Relaxed structures from a DFT study of these cases:
- bis(tert-butylimido)bis(dimethylamido)molybdenum adsorbed on a full inhibitor layer of trimethoxy(propyl)silane (bound by Si(nPr)(OMe)3 → SiC5H13O2* + CH2O* + ½ H2; 2.0 per nm²) on bare Mo(110)
- the reaction Mo(NtBu)2(NMe2)2 → Mo(NtBu)2(NMe2)* + NMe2* (Mo(NtBu)2(NMe2)2 = bis(tert-butylimido)bis(dimethylamido)molybdenum) at a full inhibitor layer of trimethoxy(propyl)silane (bound by Si(nPr)(OMe)3 → SiC5H13O2* + CH2O* + ½ H2; 2.0 per nm²) on bare Mo(110)
- the reaction [C5H13O2Si]* + Mo(NtBu)2(NMe2)2 → NMe2* + [C5H13O2Si]Mo(NtBu)2(NMe2)* (Mo(NtBu)2(NMe2)2 = bis(tert-butylimido)bis(dimethylamido)molybdenum) at a full inhibitor layer of trimethoxy(propyl)silane (bound by Si(nPr)(OMe)3 → SiC5H13O2* + CH2O* + ½ H2; 2.0 per nm²) on bare Mo(110)
- the reaction Mo(NtBu)2(NMe2)2 → Mo(NtBu)(NMe2)2* + NtBu* (Mo(NtBu)2(NMe2)2 = bis(tert-butylimido)bis(dimethylamido)molybdenum) at a full inhibitor layer of trimethoxy(propyl)silane (bound by Si(nPr)(OMe)3 → SiC5H13O2* + CH2O* + ½ H2; 2.0 per nm²) on bare Mo(110)
- bis(tert-butylimido)bis(dimethylamido)molybdenum adsorbed on a full inhibitor layer of trimethoxy(propyl)silane (bound by Si(nPr)(OMe)3 → SiC5H13O2* + CH2O* + ½ H2; 2.0 per nm²), less one molecule per cell, on bare Mo(110)
- the reaction [CH2O]* + Mo(NtBu)2(NMe2)2 → NMe2* + [CH2O]Mo(NtBu)2(NMe2)* (Mo(NtBu)2(NMe2)2 = bis(tert-butylimido)bis(dimethylamido)molybdenum) at a full inhibitor layer of trimethoxy(propyl)silane (bound by Si(nPr)(OMe)3 → SiC5H13O2* + CH2O* + ½ H2; 2.0 per nm²), less one molecule per cell, on bare Mo(110)
- the reaction Mo(NtBu)2(NMe2)2 → Mo(NtBu)2(NMe2)* + NMe2* (Mo(NtBu)2(NMe2)2 = bis(tert-butylimido)bis(dimethylamido)molybdenum) at a full inhibitor layer of trimethoxy(propyl)silane (bound by Si(nPr)(OMe)3 → SiC5H13O2* + CH2O* + ½ H2; 2.0 per nm²), less one molecule per cell, on bare Mo(110)
- the reaction Mo(NtBu)2(NMe2)2 → Mo(NtBu)(NMe2)2* + NtBu* (Mo(NtBu)2(NMe2)2 = bis(tert-butylimido)bis(dimethylamido)molybdenum) at a full inhibitor layer of trimethoxy(propyl)silane (bound by Si(nPr)(OMe)3 → SiC5H13O2* + CH2O* + ½ H2; 2.0 per nm²), less one molecule per cell, on bare Mo(110)

They can include metastable forms and reference structures, such as a clean host or a free molecule. Learned potentials proposed many of the starting structures, and made any amorphous part.

A slab (C30H75Mo89N4O9Si3), relaxed in r2SCAN+rVV10 with the first 44 atoms held:
210
Lattice="12.9631 0 0 -6.1003 11.8623 0 0 0 30" pbc="T T F"
Mo 6.482 0 6
Mo 9.15 0.539 6
Mo 11.819 1.078 6
Mo 1.525 1.618 6
Mo 4.194 2.157 6
Mo 6.863 2.696 6
Mo 9.532 3.235 6
Mo -0.762 3.774 6
Mo 1.906 4.314 6
Mo 4.575 4.853 6
Mo 7.244 5.392 6
Mo -3.05 5.931 6
Mo -0.381 6.47 6
Mo 2.288 7.01 6
Mo 4.957 7.549 6
Mo 7.625 8.088 6
Mo -2.669 8.627 6
Mo 0 9.166 6
Mo 2.669 9.706 6
Mo 5.338 10.245 6
Mo -4.957 10.784 6
Mo -2.288 11.323 6
Mo 0 0 8.223
Mo 2.669 0.539 8.223
Mo 5.338 1.078 8.223
Mo 8.007 1.618 8.223
Mo 10.676 2.157 8.223
Mo 0.381 2.696 8.223
Mo 3.05 3.235 8.223
Mo 5.719 3.774 8.223
Mo 8.388 4.314 8.223
Mo -1.906 4.853 8.223
Mo 0.763 5.392 8.223
Mo 3.431 5.931 8.223
Mo 6.1 6.47 8.223
Mo 8.769 7.01 8.223
Mo -1.525 7.549 8.223
Mo 1.144 8.088 8.223
Mo 3.813 8.627 8.223
Mo 6.482 9.166 8.223
Mo -3.813 9.706 8.223
Mo -1.144 10.245 8.223
Mo 1.525 10.784 8.223
Mo 4.194 11.323 8.223
Mo 4.195 2.178 10.417
Mo 7.222 5.41 10.435
Mo -0.38 6.481 10.397
Mo 2.664 9.705 10.423
Mo -4.993 10.785 10.442
Mo -2.304 11.311 10.436
Mo 0.401 11.857 10.44
Mo 9.148 0.537 10.505
Mo 11.815 1.068 10.469
Mo 1.52 1.616 10.452
Mo 6.88 2.704 10.476
Mo 9.539 3.213 10.476
Mo -0.761 3.756 10.467
Mo 1.916 4.32 10.458
Mo 4.578 4.857 10.475
Mo 9.906 5.933 10.473
Mo 2.299 7.005 10.458
Mo 4.971 7.553 10.459
Mo 7.639 8.102 10.479
Mo -2.664 8.625 10.457
Mo 0.014 9.182 10.466
Mo 5.324 10.244 10.467
Mo 5.266 1.094 12.464
Mo 0.011 0.005 12.562
Mo 2.66 0.559 12.596
Mo 0.443 2.711 12.635
Mo 3.048 3.223 12.598
Mo 8.411 4.317 12.611
Mo -1.848 4.875 12.627
Mo 0.721 5.421 12.555
Mo 6.125 6.444 12.557
Mo -1.499 7.57 12.606
Mo 1.115 8.093 12.606
Mo 3.846 8.618 12.586
Mo -3.822 9.777 12.581
Mo 4.207 11.303 12.632
Mo 7.984 1.601 12.747
Mo 10.669 2.147 12.687
Mo 5.787 3.82 12.715
Mo 3.472 5.93 12.68
Mo 8.807 6.969 12.678
Mo 6.511 9.158 12.729
Mo -1.194 10.2 12.691
Mo 1.495 10.77 12.685
C 1.54 4.175 14.303
O 2.937 4.46 14.274
O -2.761 7.64 14.28
C -2.55 9.054 14.329
O 0.228 10.575 14.369
C 1.134 9.522 14.492
H 1.015 5.16 14.556
H -3.55 9.546 14.588
H 0.621 8.529 14.654
Si 5.858 1.747 14.768
Si 9.58 3.978 14.819
O 10.326 2.407 14.892
O 5.693 3.431 14.922
O -1.953 4.931 14.867
O 6.332 8.837 14.937
O 7.538 1.525 15.017
Si 4.608 8.89 14.98
H 3.124 1.532 15.097
H 1.296 3.514 15.147
H -1.908 9.335 15.171
H 1.862 9.697 15.286
H 9.017 0.249 15.635
H 4.479 6.576 15.643
H 11.449 0.917 15.73
H -0.8 6.424 15.667
H 2.114 7.278 15.712
H -0.763 2.526 15.783
O 4.287 10.311 15.826
C 11.258 1.981 15.887
H 7.72 6.053 15.931
C 8.119 0.712 16.036
C -1.197 5.447 15.952
H 8.093 8.637 15.971
C 7.172 9.221 16.02
H 7.404 10.287 15.955
C 5.389 4.172 16.098
H 4.341 4.459 16.075
H 6.015 5.061 16.117
H -1.116 11.773 16.068
C 4.903 0.994 16.206
C 3.427 1.399 16.152
H -0.369 4.776 16.196
C 4.195 7.481 16.189
H -3.485 11.277 16.277
H 1.319 11.793 16.344
C 8.827 4.296 16.525
H 3.284 2.386 16.606
H 7.954 3.647 16.64
H 9.281 6.418 16.577
C 2.731 7.369 16.615
H 1.456 0.68 16.706
C 8.419 5.76 16.725
C 2.505 0.376 16.788
H -1.83 5.56 16.833
H 8.373 1.337 16.9
H 10.841 2.144 16.885
H -0.357 9.738 16.936
H 5.59 3.563 16.984
H 2.604 5.238 17.008
H 6.671 9.013 16.97
H 4.846 7.513 17.077
H 2.413 8.293 17.112
H -2.395 8.455 17.069
H 5.332 1.206 17.193
C 4.218 10.464 17.23
H 9.535 3.999 17.312
C 2.437 6.184 17.529
H 3.187 10.675 17.537
H 4.848 11.304 17.538
H 2.741 0.22 17.844
H 4.551 9.572 17.767
H 1.398 6.194 17.871
C -0.27 9.689 18.032
C 7.806 6.02 18.096
H 7.497 7.063 18.209
C -2.321 8.438 18.166
H 6.926 5.393 18.26
H 0.362 8.82 18.27
H 3.08 6.195 18.415
H -1.834 7.489 18.441
H 0.239 10.591 18.375
H -3.329 8.436 18.581
H -5.725 11.337 18.571
H 3.934 2.344 18.655
N -1.574 9.579 18.654
H 6.442 1.921 18.86
H 8.521 5.797 18.894
H 0.895 0.871 19.523
H 6.997 9.077 19.647
C -5.786 11.81 19.552
C 3.897 2.534 19.728
H 12.232 0.194 19.758
C 6.366 2.114 19.932
H 4.039 3.604 19.899
H 2.907 2.249 20.091
H 6.559 3.176 20.105
N 4.778 0.314 20.223
Mo -2.113 10.601 20.242
H 7.138 1.532 20.438
N -3.869 10.545 20.363
C 4.975 1.723 20.452
C 6.909 9.564 20.62
C -5.245 10.868 20.632
H 5.852 9.764 20.816
H 7.28 8.876 21.382
N -1.448 9.729 21.874
H 0.356 10.793 21.925
H 1.331 0.604 22.012
C 4.899 1.986 21.962
C -5.343 11.537 22.008
H 5.066 3.045 22.175
H -3.154 8.548 22.167
H 3.915 1.701 22.34
H 6.581 11.765 22.254
H 5.652 1.4 22.49
H -1.625 7.733 22.543
H 0.483 9.109 22.465
C -0.157 10.003 22.47
C -2.161 8.691 22.59
H -4.935 10.88 22.778
H -0.271 10.316 23.518
H -2.267 8.955 23.652

A slab (C30H75Mo89N4O9Si3), relaxed in r2SCAN+rVV10 with the first 44 atoms held:
210
Lattice="12.9631 0 0 -6.1003 11.8623 0 0 0 30" pbc="T T F"
Mo 6.482 0 6
Mo 9.15 0.539 6
Mo 11.819 1.078 6
Mo 1.525 1.618 6
Mo 4.194 2.157 6
Mo 6.863 2.696 6
Mo 9.532 3.235 6
Mo -0.762 3.774 6
Mo 1.906 4.314 6
Mo 4.575 4.853 6
Mo 7.244 5.392 6
Mo -3.05 5.931 6
Mo -0.381 6.47 6
Mo 2.288 7.01 6
Mo 4.957 7.549 6
Mo 7.625 8.088 6
Mo -2.669 8.627 6
Mo 0 9.166 6
Mo 2.669 9.706 6
Mo 5.338 10.245 6
Mo -4.957 10.784 6
Mo -2.288 11.323 6
Mo 0 0 8.223
Mo 2.669 0.539 8.223
Mo 5.338 1.078 8.223
Mo 8.007 1.618 8.223
Mo 10.676 2.157 8.223
Mo 0.381 2.696 8.223
Mo 3.05 3.235 8.223
Mo 5.719 3.774 8.223
Mo 8.388 4.314 8.223
Mo -1.906 4.853 8.223
Mo 0.763 5.392 8.223
Mo 3.431 5.931 8.223
Mo 6.1 6.47 8.223
Mo 8.769 7.01 8.223
Mo -1.525 7.549 8.223
Mo 1.144 8.088 8.223
Mo 3.813 8.627 8.223
Mo 6.482 9.166 8.223
Mo -3.813 9.706 8.223
Mo -1.144 10.245 8.223
Mo 1.525 10.784 8.223
Mo 4.194 11.323 8.223
Mo 4.194 2.178 10.417
Mo 7.22 5.409 10.437
Mo -0.379 6.482 10.398
Mo 2.665 9.704 10.425
Mo -4.992 10.785 10.441
Mo -2.303 11.312 10.434
Mo 0.401 11.858 10.441
Mo 9.148 0.537 10.504
Mo 11.815 1.068 10.468
Mo 1.519 1.617 10.452
Mo 6.879 2.702 10.477
Mo 9.539 3.213 10.477
Mo -0.762 3.757 10.467
Mo 1.915 4.32 10.458
Mo 4.577 4.856 10.477
Mo 9.906 5.934 10.473
Mo 2.301 7.006 10.459
Mo 4.971 7.554 10.459
Mo 7.64 8.103 10.477
Mo -2.664 8.625 10.456
Mo 0.014 9.182 10.466
Mo 5.324 10.244 10.466
Mo 5.257 1.1 12.464
Mo 0.013 0.01 12.56
Mo 2.66 0.56 12.596
Mo 0.444 2.71 12.636
Mo 3.045 3.22 12.603
Mo 8.411 4.318 12.61
Mo -1.847 4.877 12.626
Mo 0.722 5.421 12.554
Mo 6.124 6.444 12.556
Mo -1.499 7.571 12.606
Mo 1.117 8.096 12.607
Mo 3.847 8.621 12.59
Mo -3.819 9.779 12.579
Mo 4.21 11.303 12.632
Mo 7.984 1.601 12.749
Mo 10.665 2.149 12.688
Mo 5.787 3.818 12.718
Mo 3.473 5.93 12.681
Mo 8.806 6.969 12.679
Mo 6.514 9.155 12.724
Mo -1.192 10.197 12.689
Mo 1.496 10.772 12.684
C 1.543 4.173 14.303
O 2.941 4.456 14.277
O -2.764 7.64 14.28
C -2.546 9.053 14.328
O 0.224 10.58 14.364
C 1.132 9.529 14.492
H 1.019 5.159 14.555
H -3.542 9.553 14.587
H 0.621 8.535 14.655
Si 5.832 1.745 14.773
Si 9.579 3.982 14.818
O 10.323 2.409 14.892
O 5.696 3.433 14.934
O -1.951 4.931 14.869
O 6.353 8.9 14.923
O 7.515 1.505 15.002
Si 4.63 8.933 14.973
H 1.297 3.512 15.146
H 3.037 1.265 15.177
H -1.904 9.324 15.173
H 1.857 9.708 15.287
H 8.987 0.21 15.601
H 4.497 6.618 15.647
H 11.485 0.937 15.702
H -0.826 6.447 15.666
H -0.775 2.567 15.797
H 2.143 7.368 15.757
O 4.276 10.356 15.802
C 11.262 1.99 15.882
H 8.111 8.501 15.902
C 8.12 0.713 16.024
C -1.202 5.461 15.952
H 7.708 6.042 15.962
C 7.24 9.151 16.005
H 7.556 10.198 15.99
C 5.385 4.172 16.109
H 4.321 4.396 16.121
H 5.952 5.099 16.094
H -1.078 11.755 16.092
C 4.905 0.974 16.223
C 3.414 1.32 16.213
H -0.359 4.807 16.192
C 4.236 7.529 16.195
H 1.316 11.826 16.393
H 3.262 2.364 16.513
C 8.83 4.29 16.528
H 7.959 3.638 16.642
H 9.278 6.413 16.585
C 2.779 7.44 16.647
C 8.421 5.75 16.743
H 8.43 1.363 16.849
H -1.833 5.56 16.836
H -3.401 11.22 16.766
H 10.835 2.117 16.882
H -0.348 9.723 16.901
H 1.513 0.649 17.019
H 5.658 3.594 16.997
H 2.625 5.31 17.017
H 6.742 8.932 16.953
C 2.577 0.398 17.084
H 4.902 7.555 17.072
H 5.348 1.21 17.198
H 2.49 8.368 17.156
H -2.456 8.609 17.169
C 4.456 10.57 17.188
H 9.542 3.986 17.31
H 5.393 11.102 17.381
C 2.481 6.251 17.555
H 3.631 11.18 17.569
H 4.472 9.632 17.753
H 1.448 6.272 17.914
C -0.174 9.632 17.983
H 2.883 0.448 18.132
C 7.83 6.002 18.126
H 0.4 8.706 18.144
H 6.949 5.378 18.298
H 7.531 7.046 18.254
C -2.297 8.544 18.256
H 0.44 10.476 18.302
H 3.139 6.241 18.429
H -1.866 7.551 18.458
H 6.796 1.767 18.602
H 4.307 2.41 18.706
N -1.424 9.606 18.712
H -3.265 8.603 18.753
H -5.366 10.865 18.753
H 8.557 5.767 18.908
C 6.875 1.987 19.667
H 7.305 9.414 19.728
C 7.253 10.505 19.724
C 4.451 2.637 19.763
H 7.183 3.03 19.782
H 1.478 1.154 19.883
H 4.734 3.689 19.857
H 6.21 10.804 19.86
H 7.65 1.345 20.09
N 5.183 0.349 20.216
H 3.501 2.483 20.277
Mo -1.743 10.658 20.344
C 5.533 1.737 20.37
N -3.48 10.663 20.613
C 1.166 0.75 20.847
C -4.834 11.085 20.843
H 0.137 1.066 21.04
H 1.81 1.167 21.624
H 0.906 10.726 21.723
C 5.672 2.039 21.868
N -0.951 9.771 21.909
H 5.956 3.083 22.023
H 7.743 9.438 22.2
C -5.284 10.527 22.199
H 6.435 1.399 22.315
H 0.992 9.06 22.326
H 4.725 1.852 22.377
H -2.669 8.681 22.409
C 0.409 9.992 22.356
H 6.646 10.815 22.406
H -1.144 7.819 22.686
C -1.638 8.8 22.735
H -4.646 10.912 22.996
H 0.425 10.356 23.394
H -1.638 9.115 23.789

A slab (C18H45Mo88O9Si3), relaxed in r2SCAN+rVV10 with the first 44 atoms held:
163
Lattice="12.9631 0 0 -6.1003 11.8623 0 0 0 27.5" pbc="T T F"
Mo 6.482 0 6
Mo 9.15 0.539 6
Mo 11.819 1.078 6
Mo 1.525 1.618 6
Mo 4.194 2.157 6
Mo 6.863 2.696 6
Mo 9.532 3.235 6
Mo -0.762 3.774 6
Mo 1.906 4.314 6
Mo 4.575 4.853 6
Mo 7.244 5.392 6
Mo -3.05 5.931 6
Mo -0.381 6.47 6
Mo 2.288 7.01 6
Mo 4.957 7.549 6
Mo 7.625 8.088 6
Mo -2.669 8.627 6
Mo 0 9.166 6
Mo 2.669 9.706 6
Mo 5.338 10.245 6
Mo -4.957 10.784 6
Mo -2.288 11.323 6
Mo 0 0 8.223
Mo 2.669 0.539 8.223
Mo 5.338 1.078 8.223
Mo 8.007 1.618 8.223
Mo 10.676 2.157 8.223
Mo 0.381 2.696 8.223
Mo 3.05 3.235 8.223
Mo 5.719 3.774 8.223
Mo 8.388 4.314 8.223
Mo -1.906 4.853 8.223
Mo 0.763 5.392 8.223
Mo 3.431 5.931 8.223
Mo 6.1 6.47 8.223
Mo 8.769 7.01 8.223
Mo -1.525 7.549 8.223
Mo 1.144 8.088 8.223
Mo 3.813 8.627 8.223
Mo 6.482 9.166 8.223
Mo -3.813 9.706 8.223
Mo -1.144 10.245 8.223
Mo 1.525 10.784 8.223
Mo 4.194 11.323 8.223
Mo 4.195 2.177 10.42
Mo 7.22 5.408 10.435
Mo -0.378 6.482 10.398
Mo 2.666 9.704 10.425
Mo -4.991 10.784 10.442
Mo -2.302 11.312 10.435
Mo 0.401 11.859 10.444
Mo 9.149 0.537 10.504
Mo 11.816 1.068 10.469
Mo 1.52 1.617 10.452
Mo 6.877 2.7 10.478
Mo 9.538 3.212 10.474
Mo -0.763 3.757 10.465
Mo 1.916 4.32 10.457
Mo 4.577 4.855 10.478
Mo 9.906 5.935 10.471
Mo 2.302 7.007 10.459
Mo 4.971 7.553 10.459
Mo 7.639 8.102 10.474
Mo -2.663 8.625 10.455
Mo 0.015 9.183 10.466
Mo 5.326 10.243 10.465
Mo 5.254 1.1 12.475
Mo 0.013 0.01 12.56
Mo 2.659 0.557 12.594
Mo 0.445 2.71 12.634
Mo 3.045 3.219 12.607
Mo 8.41 4.319 12.606
Mo -1.848 4.876 12.621
Mo 0.724 5.422 12.551
Mo 6.124 6.445 12.555
Mo -1.498 7.572 12.605
Mo 1.12 8.096 12.607
Mo 3.848 8.626 12.595
Mo -3.817 9.775 12.581
Mo 4.213 11.303 12.634
Mo 7.987 1.601 12.749
Mo 10.663 2.148 12.686
Mo 5.786 3.816 12.718
Mo 3.473 5.93 12.681
Mo 8.806 6.967 12.677
Mo 6.514 9.153 12.722
Mo -1.192 10.192 12.692
Mo 1.498 10.771 12.685
C 1.537 4.168 14.304
O 2.934 4.457 14.277
O -2.765 7.633 14.274
C -2.538 9.045 14.339
O 0.221 10.584 14.362
C 1.127 9.533 14.494
H 1.01 5.152 14.552
H -3.533 9.55 14.588
H 0.617 8.54 14.658
Si 5.828 1.738 14.789
Si 9.581 3.994 14.811
O 10.325 2.422 14.888
O 5.698 3.43 14.931
O -1.947 4.939 14.861
O 6.362 8.906 14.922
O 7.519 1.502 14.992
Si 4.639 8.964 14.976
H 1.295 3.51 15.15
H -1.908 9.299 15.199
H 1.853 9.714 15.288
H 3.034 1.058 15.363
H 9.055 0.307 15.625
H -0.774 6.43 15.628
H 11.478 0.95 15.71
H 4.517 6.66 15.666
H 2.152 7.372 15.725
H -0.767 2.573 15.782
O 4.318 10.398 15.799
C 11.266 2.006 15.88
C -1.192 5.47 15.939
H 7.71 6.063 15.929
H 8.122 8.549 15.912
H 7.559 10.246 15.948
C 8.133 0.725 16.019
C 7.248 9.197 15.995
C 5.371 4.196 16.085
H 4.31 4.433 16.066
H 5.951 5.115 16.064
H -0.379 4.791 16.209
C 4.231 7.569 16.204
H -0.948 11.782 16.239
C 4.977 1 16.307
H 1.377 11.77 16.325
C 3.471 1.264 16.353
H 3.28 2.327 16.539
C 8.826 4.312 16.514
H 7.953 3.662 16.626
H 9.276 6.434 16.558
C 2.768 7.454 16.628
C 8.417 5.775 16.716
H -1.83 5.62 16.811
H 8.346 1.366 16.881
H 10.845 2.149 16.879
H 6.751 9.002 16.948
H 5.615 3.632 16.989
H 2.64 5.321 16.983
H 4.881 7.611 17.091
H 2.448 8.373 17.136
H 5.454 1.334 17.239
C 4.479 10.605 17.19
H -3.224 11.216 17.178
H 9.534 4.013 17.299
C 2.746 0.419 17.393
H 1.673 0.629 17.398
H 5.449 11.066 17.407
C 2.476 6.256 17.525
H 3.695 11.28 17.545
H 4.405 9.672 17.755
H 1.438 6.26 17.871
C 7.821 6.035 18.094
H 7.536 7.082 18.221
H 6.931 5.424 18.262
H 3.131 0.602 18.399
H 3.122 6.249 18.407
H 8.539 5.788 18.882

A slab (C30H75Mo89N4O9Si3), relaxed in r2SCAN+rVV10 with the first 44 atoms held:
210
Lattice="12.9631 0 0 -6.1003 11.8623 0 0 0 30" pbc="T T F"
Mo 6.482 0 6
Mo 9.15 0.539 6
Mo 11.819 1.078 6
Mo 1.525 1.618 6
Mo 4.194 2.157 6
Mo 6.863 2.696 6
Mo 9.532 3.235 6
Mo -0.762 3.774 6
Mo 1.906 4.314 6
Mo 4.575 4.853 6
Mo 7.244 5.392 6
Mo -3.05 5.931 6
Mo -0.381 6.47 6
Mo 2.288 7.01 6
Mo 4.957 7.549 6
Mo 7.625 8.088 6
Mo -2.669 8.627 6
Mo 0 9.166 6
Mo 2.669 9.706 6
Mo 5.338 10.245 6
Mo -4.957 10.784 6
Mo -2.288 11.323 6
Mo 0 0 8.223
Mo 2.669 0.539 8.223
Mo 5.338 1.078 8.223
Mo 8.007 1.618 8.223
Mo 10.676 2.157 8.223
Mo 0.381 2.696 8.223
Mo 3.05 3.235 8.223
Mo 5.719 3.774 8.223
Mo 8.388 4.314 8.223
Mo -1.906 4.853 8.223
Mo 0.763 5.392 8.223
Mo 3.431 5.931 8.223
Mo 6.1 6.47 8.223
Mo 8.769 7.01 8.223
Mo -1.525 7.549 8.223
Mo 1.144 8.088 8.223
Mo 3.813 8.627 8.223
Mo 6.482 9.166 8.223
Mo -3.813 9.706 8.223
Mo -1.144 10.245 8.223
Mo 1.525 10.784 8.223
Mo 4.194 11.323 8.223
Mo 9.127 0.547 10.449
Mo 4.192 2.161 10.422
Mo 6.863 2.7 10.44
Mo 7.256 5.376 10.443
Mo -0.405 6.476 10.428
Mo 2.288 6.99 10.439
Mo -2.667 8.624 10.447
Mo 2.693 9.714 10.442
Mo 0.405 11.853 10.438
Mo 11.815 1.081 10.487
Mo 1.51 1.603 10.46
Mo 9.544 3.23 10.477
Mo -0.745 3.762 10.453
Mo 1.909 4.309 10.463
Mo 4.577 4.864 10.483
Mo -3.033 5.929 10.454
Mo 4.966 7.554 10.464
Mo 7.612 8.112 10.45
Mo 0.006 9.174 10.459
Mo 5.362 10.259 10.454
Mo -4.963 10.792 10.482
Mo -2.311 11.303 10.457
Mo 5.353 1.119 12.525
Mo 1.115 8.087 12.531
Mo 3.796 8.658 12.498
Mo 2.746 0.549 12.625
Mo 10.723 2.171 12.62
Mo 0.442 2.707 12.65
Mo 3.038 3.177 12.615
Mo 5.739 3.847 12.638
Mo 8.384 4.34 12.568
Mo 0.702 5.397 12.564
Mo 8.8 6.954 12.619
Mo 4.166 11.409 12.637
Mo 7.989 1.666 12.693
Mo -1.916 4.844 12.677
Mo 3.423 5.908 12.659
Mo 6.104 6.502 12.66
Mo -1.492 7.579 12.663
Mo 6.424 9.139 12.661
Mo -3.819 9.649 12.717
Mo -1.132 10.239 12.667
Mo 1.527 10.824 12.691
Mo 6.863 11.846 12.706
C 1.516 4.137 14.31
O 2.915 4.417 14.277
N 5.766 7.822 14.376
C 1.276 9.473 14.395
O 0.3 10.462 14.392
C -2.852 10.771 14.396
H 0.856 8.423 14.495
H 0.994 5.125 14.565
H 3.681 8.423 14.628
H 3.987 6.633 14.707
O -3.807 9.831 14.707
H -3.189 11.827 14.65
Si 6.038 1.944 14.779
O 5.654 3.604 14.828
O 7.76 2.009 14.919
O -2.268 5.08 14.854
Si -3.063 6.641 14.887
O -1.646 7.623 14.945
C 4.418 7.635 14.914
H -1.902 10.612 14.928
Si 11.04 0.129 14.993
O 6.612 11.558 14.963
H 8.109 4.057 15.136
H 7.676 8.269 15.139
H 1.27 3.492 15.164
H 1.991 9.606 15.207
H -0.949 3.684 15.525
C 6.649 8.201 15.485
H 9.452 2.956 15.555
C 8.378 3.096 15.607
H 6.194 5.386 15.702
O 11.114 1.634 15.755
C -1.332 4.65 15.843
H 3.377 1.574 15.939
C 5.559 4.523 15.918
H -0.513 5.362 15.939
H 0.167 7.338 15.911
H 6.355 9.173 15.901
H 2.099 11.624 15.867
H 0.98 1.045 15.962
H 4.523 4.834 16.034
H 4.424 7.685 16.014
H 3.957 9.927 15.979
C 0.608 0.02 16.065
C -0.796 7.83 16.07
H -4.672 11.172 16.069
H -0.633 8.902 16.21
H 5.541 0.12 16.281
H 6.584 7.461 16.302
C 4.091 10.946 16.346
C 5.459 1.207 16.409
H 8.039 3.124 16.651
C 9.292 6.741 16.698
C 4.036 1.593 16.817
H 5.899 4.044 16.839
H -1.833 4.545 16.807
H 8.301 6.277 16.777
H -3.046 8.828 16.797
C 2.731 11.526 16.754
H 2.361 4.672 16.994
H -1.251 7.418 16.969
H -6.043 11.788 17.003
H 8.956 0.688 17.119
C 11.241 1.856 17.148
H 6.17 1.465 17.204
H 4.022 2.632 17.16
H 4.736 10.845 17.23
H -3.011 6.076 17.27
H 2.362 7.196 17.273
H 8.296 8.556 17.342
H -0.758 2.327 17.367
C -3.662 8.131 17.368
H 10.444 2.526 17.489
H 1.829 9.685 17.47
H -2.673 11.51 17.557
H 11.173 0.935 17.729
C 2.006 10.707 17.813
C 3.472 0.685 17.904
C 2.035 4.59 18.034
H 0.941 4.606 18.059
H 1.036 11.146 18.06
H 2.463 0.982 18.203
C 2.073 7.074 18.322
H 2.376 3.63 18.428
H 0.982 7.115 18.389
H 6.205 9.935 18.47
H 2.59 10.645 18.735
H 4.105 0.704 18.797
N 4.042 5.723 18.782
C -3.189 8.094 18.818
C 2.604 5.746 18.866
H -2.235 7.566 18.919
H 2.489 7.905 18.891
H 7.128 2.483 18.994
H 5.444 3.06 19.038
Mo 5.754 6.064 19.004
H -3.046 9.102 19.216
H 7.75 9.821 19.32
H 9.04 7.59 19.449
C 6.421 3.149 19.512
H 8.94 4.041 19.532
N 6.891 4.52 19.475
C 6.679 9.974 19.452
H 4.075 9.244 19.648
N 6.209 7.617 19.692
H 6.518 10.965 19.887
C 8.2 4.635 20.089
H 8.532 5.671 20.099
C 2.196 5.582 20.333
H 1.107 5.57 20.43
C 6.078 8.889 20.355
H 6.338 2.787 20.547
C 4.6 9.195 20.602
H 2.595 4.647 20.731
H 2.594 6.405 20.928
H 8.187 4.26 21.122
H 4.477 10.15 21.122
H 4.147 8.404 21.203
H 7.89 8.598 21.509
C 6.838 8.829 21.684
H 6.773 9.786 22.209
H 6.415 8.051 22.322
